Relaxed surfaces of CaPt2Al3 (C2/m)

Miller indices refer to the conventional cell with roughly a = 16.4 Å, b = 4.2 Å, c = 10.1 Å, beta = 108.1°. A slab's termination, or an adsorbate's site, needn't be the most stable one. Unless it was free, the lattice is the bulk crystal's, which may come from another functional.

A (11-3) slab (27 Al, 9 Ca and 18 Pt atoms), relaxed in r2SCAN:
54
Lattice="8.4801 0 0 2.4238 14.8657 0 0 0 21.6881" pbc="T T F"
Pt 2.108 10.623 7.56
Pt 1.683 4.628 8.024
Al 2.351 2.159 8.062
Pt 5.861 5.841 8.069
Al 8.323 6.397 8.104
Ca 3.034 7.372 8.063
Al 8.638 12.055 8.139
Al 2.721 12.955 8.123
Al 6.605 0.212 8.184
Al 8.719 9.163 8.198
Al 4.403 10.528 8.227
Ca 7.564 3.256 8.254
Al 6.2 8.23 8.313
Ca 5.819 13.858 8.467
Pt 0.644 0.483 8.793
Pt 4.776 1.78 8.841
Al 4.048 4.274 8.869
Pt 6.755 10.724 8.855
Pt 9.529 13.517 10.09
Pt 9.189 7.596 10.257
Pt 4.782 8.873 10.278
Al 1.329 5.054 10.376
Ca 2.001 10.471 10.5
Al 5.191 0.239 10.829
Al 7.77 1.065 10.833
Ca 6.429 6.184 10.844
Al 7.337 9.287 10.821
Al 3.401 13.616 10.844
Al 5.522 3.08 10.868
Al 5.089 11.302 10.856
Al 7.667 12.128 10.859
Ca 2.377 1.896 11.188
Al 3.05 7.314 11.312
Pt 8.077 3.494 11.41
Pt 3.67 4.771 11.431
Pt 5.753 13.716 11.598
Pt 6.104 1.643 12.833
Al 8.811 8.093 12.819
Pt 8.083 10.588 12.847
Pt 3.734 11.884 12.896
Ca 9.463 13.375 13.221
Al 6.659 4.137 13.376
Ca 5.295 9.111 13.434
Al 4.221 0.312 13.549
Al 8.456 1.839 13.461
Al 4.14 3.204 13.491
Al 6.254 12.155 13.504
Ca 1.344 4.995 13.625
Al 4.535 5.971 13.585
Pt 6.998 6.526 13.619
Al 2.028 10.208 13.627
Al 4.081 14.278 13.565
Pt 2.696 7.739 13.664
Pt 2.27 1.744 14.129

A (11-3) slab with Cl added as an adsorbate (27 Al, 9 Ca, 1 Cl and 18 Pt atoms), relaxed in r2SCAN with the first 32 atoms held:
55
Lattice="8.4801 0 0 2.4238 14.8657 0 0 0 21.6881" pbc="T T F"
Pt 2.108 10.623 6.31
Al 2.351 2.159 6.812
Pt 1.683 4.628 6.774
Pt 5.861 5.841 6.819
Ca 3.034 7.372 6.813
Al 6.605 0.212 6.934
Al 8.323 6.397 6.854
Al 8.719 9.163 6.948
Al 8.638 12.055 6.889
Al 2.721 12.955 6.873
Ca 7.564 3.256 7.004
Al 4.403 10.528 6.977
Al 6.2 8.23 7.063
Ca 5.819 13.858 7.217
Pt 0.644 0.483 7.543
Pt 4.776 1.78 7.591
Al 4.048 4.274 7.619
Pt 6.755 10.724 7.605
Pt 9.529 13.517 8.84
Pt 9.189 7.596 9.007
Pt 4.782 8.873 9.028
Al 1.329 5.054 9.126
Ca 2.001 10.471 9.25
Al 5.191 0.239 9.579
Al 7.77 1.065 9.583
Al 5.522 3.08 9.618
Ca 6.429 6.184 9.594
Al 7.337 9.287 9.571
Al 5.089 11.302 9.606
Al 7.667 12.128 9.609
Al 3.401 13.616 9.594
Ca 2.377 1.896 9.938
Al 3.06 7.307 10.064
Pt 8.084 3.493 10.161
Pt 3.671 4.78 10.184
Pt 5.788 13.71 10.453
Pt 6.089 1.669 11.564
Al 8.817 8.081 11.582
Pt 8.104 10.545 11.572
Pt 3.759 11.89 11.671
Ca 9.422 13.398 12.015
Al 6.671 4.137 12.129
Al 8.424 1.791 12.211
Al 4.155 3.226 12.248
Ca 5.288 9.091 12.17
Al 3.997 14.352 12.208
Al 4.204 0.367 12.338
Al 4.541 5.977 12.332
Al 6.26 12.075 12.262
Ca 1.342 4.994 12.381
Pt 7.002 6.522 12.37
Pt 2.697 7.734 12.414
Al 2.034 10.217 12.378
Pt 2.26 1.803 12.857
Cl 7.325 13.648 13.976

A (11-3) slab with Cl added as an adsorbate (27 Al, 9 Ca, 1 Cl and 18 Pt atoms), relaxed in r2SCAN with the first 32 atoms held:
55
Lattice="8.4801 0 0 2.4238 14.8657 0 0 0 21.6881" pbc="T T F"
Pt 2.108 10.623 6.31
Al 2.351 2.159 6.812
Pt 1.683 4.628 6.774
Pt 5.861 5.841 6.819
Ca 3.034 7.372 6.813
Al 6.605 0.212 6.934
Al 8.323 6.397 6.854
Al 8.719 9.163 6.948
Al 8.638 12.055 6.889
Al 2.721 12.955 6.873
Ca 7.564 3.256 7.004
Al 4.403 10.528 6.977
Al 6.2 8.23 7.063
Ca 5.819 13.858 7.217
Pt 0.644 0.483 7.543
Pt 4.776 1.78 7.591
Al 4.048 4.274 7.619
Pt 6.755 10.724 7.605
Pt 9.529 13.517 8.84
Pt 9.189 7.596 9.007
Pt 4.782 8.873 9.028
Al 1.329 5.054 9.126
Ca 2.001 10.471 9.25
Al 5.191 0.239 9.579
Al 7.77 1.065 9.583
Al 5.522 3.08 9.618
Ca 6.429 6.184 9.594
Al 7.337 9.287 9.571
Al 5.089 11.302 9.606
Al 7.667 12.128 9.609
Al 3.401 13.616 9.594
Ca 2.377 1.896 9.938
Al 3.057 7.308 10.05
Pt 3.658 4.775 10.154
Pt 8.091 3.498 10.282
Pt 5.758 13.715 10.355
Pt 6.131 1.667 11.588
Al 8.828 8.101 11.555
Pt 8.096 10.58 11.596
Pt 3.743 11.871 11.645
Ca 9.475 13.372 11.966
Al 8.499 1.686 12.175
Al 4.194 3.226 12.203
Ca 5.298 9.101 12.185
Al 6.259 12.134 12.233
Al 4.251 0.316 12.265
Al 4.543 5.959 12.29
Pt 6.958 6.583 12.296
Al 4.089 14.271 12.302
Al 6.756 4.115 12.393
Pt 2.702 7.73 12.397
Al 2.03 10.204 12.382
Ca 1.368 4.976 12.482
Pt 2.334 1.739 12.86
Cl 8.05 4.014 14.324

A (11-3) slab with OH added as an adsorbate (27 Al, 9 Ca, 1 H, 1 O and 18 Pt atoms), relaxed in r2SCAN with the first 32 atoms held:
56
Lattice="8.4801 0 0 2.4238 14.8657 0 0 0 21.6881" pbc="T T F"
Pt 2.108 10.623 6.31
Al 2.351 2.159 6.812
Pt 1.683 4.628 6.774
Pt 5.861 5.841 6.819
Ca 3.034 7.372 6.813
Al 6.605 0.212 6.934
Al 8.323 6.397 6.854
Al 8.719 9.163 6.948
Al 8.638 12.055 6.889
Al 2.721 12.955 6.873
Ca 7.564 3.256 7.004
Al 4.403 10.528 6.977
Al 6.2 8.23 7.063
Ca 5.819 13.858 7.217
Pt 0.644 0.483 7.543
Pt 4.776 1.78 7.591
Al 4.048 4.274 7.619
Pt 6.755 10.724 7.605
Pt 9.529 13.517 8.84
Pt 9.189 7.596 9.007
Pt 4.782 8.873 9.028
Al 1.329 5.054 9.126
Ca 2.001 10.471 9.25
Al 5.191 0.239 9.579
Al 7.77 1.065 9.583
Al 5.522 3.08 9.618
Ca 6.429 6.184 9.594
Al 7.337 9.287 9.571
Al 5.089 11.302 9.606
Al 7.667 12.128 9.609
Al 3.401 13.616 9.594
Ca 2.377 1.896 9.938
Al 3.061 7.31 10.065
Pt 8.084 3.493 10.162
Pt 3.673 4.78 10.191
Pt 5.77 13.711 10.388
Pt 6.096 1.659 11.575
Al 8.826 8.088 11.583
Pt 8.119 10.558 11.575
Pt 3.794 11.896 11.694
Ca 9.421 13.406 11.99
Al 6.675 4.14 12.128
Al 8.444 1.808 12.213
Ca 5.309 9.131 12.175
Al 3.998 14.352 12.197
Al 4.223 0.31 12.32
Al 4.16 3.213 12.252
Al 4.548 5.989 12.331
Al 6.327 12.165 12.275
Ca 1.352 5.001 12.37
Pt 7.009 6.526 12.37
Pt 2.709 7.748 12.414
Al 2.046 10.234 12.386
Pt 2.286 1.765 12.872
O 7.198 13.61 13.297
H 7.205 13.602 14.262

A (11-3) slab with OH added as an adsorbate (27 Al, 9 Ca, 1 H, 1 O and 18 Pt atoms), relaxed in r2SCAN with the first 32 atoms held:
56
Lattice="8.4801 0 0 2.4238 14.8657 0 0 0 21.6881" pbc="T T F"
Pt 2.108 10.623 6.31
Al 2.351 2.159 6.812
Pt 1.683 4.628 6.774
Pt 5.861 5.841 6.819
Ca 3.034 7.372 6.813
Al 6.605 0.212 6.934
Al 8.323 6.397 6.854
Al 8.719 9.163 6.948
Al 8.638 12.055 6.889
Al 2.721 12.955 6.873
Ca 7.564 3.256 7.004
Al 4.403 10.528 6.977
Al 6.2 8.23 7.063
Ca 5.819 13.858 7.217
Pt 0.644 0.483 7.543
Pt 4.776 1.78 7.591
Al 4.048 4.274 7.619
Pt 6.755 10.724 7.605
Pt 9.529 13.517 8.84
Pt 9.189 7.596 9.007
Pt 4.782 8.873 9.028
Al 1.329 5.054 9.126
Ca 2.001 10.471 9.25
Al 5.191 0.239 9.579
Al 7.77 1.065 9.583
Al 5.522 3.08 9.618
Ca 6.429 6.184 9.594
Al 7.337 9.287 9.571
Al 5.089 11.302 9.606
Al 7.667 12.128 9.609
Al 3.401 13.616 9.594
Ca 2.377 1.896 9.938
Al 3.054 7.307 10.058
Pt 8.085 3.491 10.191
Pt 3.667 4.774 10.17
Pt 5.748 13.722 10.34
Pt 6.156 1.635 11.561
Al 8.833 8.1 11.563
Pt 8.102 10.581 11.593
Pt 3.749 11.88 11.654
Ca 9.488 13.374 11.964
Al 4.212 3.199 12.213
Ca 5.275 9.127 12.171
Al 6.28 12.152 12.23
Al 4.292 0.273 12.281
Al 8.488 1.948 12.317
Al 6.749 4.149 12.257
Al 4.541 5.962 12.312
Pt 6.966 6.589 12.324
Ca 1.357 4.978 12.414
Pt 2.701 7.727 12.413
Al 2.036 10.206 12.383
Al 4.113 14.257 12.352
Pt 2.36 1.695 12.851
O 8.136 3.566 13.466
H 7.919 3.427 14.396

A (11-3) slab (27 Al, 9 Ca and 18 Pt atoms), relaxed in HSE06+D4 with the first 32 atoms held:
54
Lattice="8.4801 0 0 2.4238 14.8657 0 0 0 21.6881" pbc="T T F"
Pt 2.108 10.623 6.31
Al 2.351 2.159 6.812
Pt 1.683 4.628 6.774
Pt 5.861 5.841 6.819
Ca 3.034 7.372 6.813
Al 6.605 0.212 6.934
Al 8.323 6.397 6.854
Al 8.719 9.163 6.948
Al 8.638 12.055 6.889
Al 2.721 12.955 6.873
Ca 7.564 3.256 7.004
Al 4.403 10.528 6.977
Al 6.2 8.23 7.063
Ca 5.819 13.858 7.217
Pt 0.644 0.483 7.543
Pt 4.776 1.78 7.591
Al 4.048 4.274 7.619
Pt 6.755 10.724 7.605
Pt 9.529 13.517 8.84
Pt 9.189 7.596 9.007
Pt 4.782 8.873 9.028
Al 1.329 5.054 9.126
Ca 2.001 10.471 9.25
Al 5.191 0.239 9.579
Al 7.77 1.065 9.583
Al 5.522 3.08 9.618
Ca 6.429 6.184 9.594
Al 7.337 9.287 9.571
Al 5.089 11.302 9.606
Al 7.667 12.128 9.609
Al 3.401 13.616 9.594
Ca 2.377 1.896 9.938
Al 3.057 7.311 10.026
Pt 8.082 3.486 10.154
Pt 3.672 4.781 10.154
Pt 5.744 13.724 10.334
Al 8.837 8.115 11.546
Pt 6.124 1.656 11.558
Pt 8.087 10.588 11.578
Pt 3.733 11.909 11.606
Ca 9.451 13.395 11.959
Al 6.661 4.148 12.104
Al 4.218 0.352 12.238
Al 8.46 1.811 12.198
Al 4.154 3.212 12.2
Ca 5.295 9.125 12.159
Al 6.255 12.152 12.199
Ca 1.355 4.999 12.343
Al 4.557 5.984 12.279
Pt 7.019 6.537 12.319
Al 2.037 10.22 12.328
Al 4.06 14.308 12.275
Pt 2.719 7.739 12.372
Pt 2.28 1.765 12.85

A (11-3) slab with Cl added as an adsorbate (27 Al, 9 Ca, 1 Cl and 18 Pt atoms), relaxed in HSE06+D4 with the first 32 atoms held:
55
Lattice="8.4801 0 0 2.4238 14.8657 0 0 0 21.6881" pbc="T T F"
Pt 2.108 10.623 6.31
Al 2.351 2.159 6.812
Pt 1.683 4.628 6.774
Pt 5.861 5.841 6.819
Ca 3.034 7.372 6.813
Al 6.605 0.212 6.934
Al 8.323 6.397 6.854
Al 8.719 9.163 6.948
Al 8.638 12.055 6.889
Al 2.721 12.955 6.873
Ca 7.564 3.256 7.004
Al 4.403 10.528 6.977
Al 6.2 8.23 7.063
Ca 5.819 13.858 7.217
Pt 0.644 0.483 7.543
Pt 4.776 1.78 7.591
Al 4.048 4.274 7.619
Pt 6.755 10.724 7.605
Pt 9.529 13.517 8.84
Pt 9.189 7.596 9.007
Pt 4.782 8.873 9.028
Al 1.329 5.054 9.126
Ca 2.001 10.471 9.25
Al 5.191 0.239 9.579
Al 7.77 1.065 9.583
Al 5.522 3.08 9.618
Ca 6.429 6.184 9.594
Al 7.337 9.287 9.571
Al 5.089 11.302 9.606
Al 7.667 12.128 9.609
Al 3.401 13.616 9.594
Ca 2.377 1.896 9.938
Al 3.065 7.306 10.034
Pt 8.092 3.486 10.153
Pt 3.675 4.783 10.158
Pt 5.777 13.711 10.424
Pt 6.123 1.677 11.536
Al 8.842 8.09 11.553
Pt 8.105 10.545 11.554
Pt 3.765 11.906 11.642
Ca 9.427 13.405 11.997
Al 6.685 4.145 12.108
Al 8.431 1.783 12.217
Al 4.179 3.218 12.207
Ca 5.302 9.109 12.169
Al 6.271 12.091 12.231
Al 4.011 14.358 12.187
Al 4.226 0.381 12.277
Ca 1.36 5.01 12.349
Al 4.56 5.983 12.281
Pt 7.023 6.53 12.329
Al 2.043 10.229 12.336
Pt 2.72 7.74 12.378
Pt 2.274 1.805 12.814
Cl 7.31 13.661 13.929
